Relaxed structures from a DFT study of gaseous MoCp2H; name: bis(cyclopentadienyl)hydridomolybdenum

They can include metastable forms and fragments. An ion may have rearranged or come apart. Learned potentials proposed many of the starting structures.

The cation of MoCp2H (10 C, 11 H and 1 Mo atoms, charge +1, triplet), relaxed in ωB97X-D3(BJ):
22
pbc="F F F"
Mo 0.153 -0.017 -0.249
C 0.857 0.947 1.721
C 1.762 1.343 0.7
C 2.408 0.17 0.204
C 1.906 -0.951 0.934
C 0.946 -0.472 1.865
H 0.215 1.61 2.3
H 1.931 2.362 0.349
H 3.186 0.141 -0.557
H 2.206 -1.99 0.794
H 0.384 -1.08 2.575
C -1.973 -0.832 0.098
C -1.501 -1.37 -1.129
C -1.287 -0.285 -2.033
C -1.641 0.924 -1.36
C -2.059 0.588 -0.045
H -2.236 -1.403 0.989
H -1.33 -2.425 -1.347
H -0.964 -0.369 -3.069
H -1.593 1.928 -1.784
H -2.399 1.288 0.718
H 1.027 -0.107 -1.673

The anion of MoCp2H (10 C, 11 H and 1 Mo atoms, charge -1, singlet), relaxed in ωB97X-D3(BJ):
22
pbc="F F F"
Mo 0.189 -0.017 -0.232
C 1.751 -0.953 1.16
C 0.616 -0.475 1.9
C 0.535 0.955 1.736
C 1.62 1.378 0.893
C 2.338 0.193 0.54
H 2.129 -1.974 1.133
H -0.042 -1.088 2.516
H -0.198 1.614 2.202
H 1.882 2.402 0.631
H 3.205 0.167 -0.119
C -1.868 -0.844 -0.096
C -1.298 -1.404 -1.29
C -1.022 -0.302 -2.157
C -1.431 0.927 -1.553
C -1.95 0.586 -0.257
H -2.218 -1.414 0.766
H -1.168 -2.461 -1.517
H -0.555 -0.385 -3.138
H -1.413 1.916 -2.008
H -2.373 1.289 0.461
H 1.272 -0.11 -1.567
